Relaxed structures: GdMoO4

In GdMoO4, every Gd atom was replaced by La, Dy, Er or Lu. Each began in the structure of GdMoO4, and the atoms and the lattice relaxed within its symmetry.

GdMoO4 (I41/amd), spin-polarized, relaxed in PBEsol:
{"group": "I4_1/amd", "origin": 2, "cell": {"a": 7.279, "c": 6.6}, "sites": [["Gd", "4b", 0, 0.25, 0.375], ["Mo", "4a", 0, 0.25, 0.875], ["O", "16h", 0, 0.0638, 0.6919]]}

LaMoO4 (I41/amd), held on the lattice of GdMoO4, spin-polarized, relaxed in PBEsol:
{"group": "I4_1/amd", "origin": 2, "cell": {"a": 7.279, "c": 6.6}, "sites": [["La", "4b", 0, 0.25, 0.375], ["Mo", "4a", 0, 0.25, 0.875], ["O", "16h", 0, 0.0667, 0.6916]]}
